Computed properties of Ba2TaAs3 (Cmcm)

The starting structure is a guess, made by putting other elements into another crystal's structure, and relaxing or resizing it with learned potentials.

How was it computed?
We optimised the atoms and lattice with plane-wave r2SCAN in our DFT code, keeping the symmetry. For comparison we relaxed it with PBEsol (our DFT code) and the machine-learned potential PET-OMAD-S.

Computing times, on virtual CPUs of a shared AMD EPYC server
Method | k-points | One run
r2SCAN (our DFT code) | 4×4×6 | 1.9 min on 1 CPU
r2SCAN (VASP) | 4×4×6 | not given
PBEsol (our DFT code) | 4×4×6 | 79 s on 1 CPU
r2SCAN+SOC (our DFT code) | 4×4×6 | 85 s on 4 CPUs
HSE06 (our DFT code) | 4×4×6 | 78 s on 8 CPUs
HISS (our DFT code) | 4×4×6 | 87 s on 8 CPUs
PET-OMAD-S | n/a | under 1 s on 1 CPU
One run is the wall time to compute the 12-atom cell from scratch, at fixed geometry with those k-points, plus any analysis of its bands, orbitals and charges, which differs between methods.

The density of states is a broadened average over interpolated bands, and can be 20% or more from the value at the Fermi level itself.

Where are the atoms?
The crystal is orthorhombic (Cmcm). Its primitive cell in fractional coordinates:
a, b, c = 7.943, 7.943, 5.783 Å; α, β, γ = 90°, 90°, 70.59°
As 0.1475 0.8525 0.25
As 0.8525 0.1475 0.75
As 0.3452 0.3452 0
As 0.6548 0.6548 0
As 0.6548 0.6548 0.5
As 0.3452 0.3452 0.5
Ba 0.9772 0.315 0.25
Ba 0.0228 0.685 0.75
Ba 0.315 0.9772 0.75
Ba 0.685 0.0228 0.25
Ta 0.4156 0.5844 0.25
Ta 0.5844 0.4156 0.75

What does the calculation predict?
Property | r2SCAN | PBEsol | PET-OMAD-S
Formation energy (eV/atom) | −1.106 | −0.933 | −0.883
Volume per atom (Å³) | 28.68 | 27.47 | 27.98
Bulk modulus (GPa) | n/a | 51 | 47
Density of states within 0.4 eV of E_F (states/eV per atom) | 0.24 | 0.26 | n/a
Highest phonon at Γ (cm⁻¹) | n/a | 250 | 256

It has no band gap in r2SCAN, and the states at the Fermi level are mainly Ta d and As p. It has none in HSE06 or HISS either.

What is known of its stability?
At 0 K, PBEsol finds no imaginary vibration at the zone centre.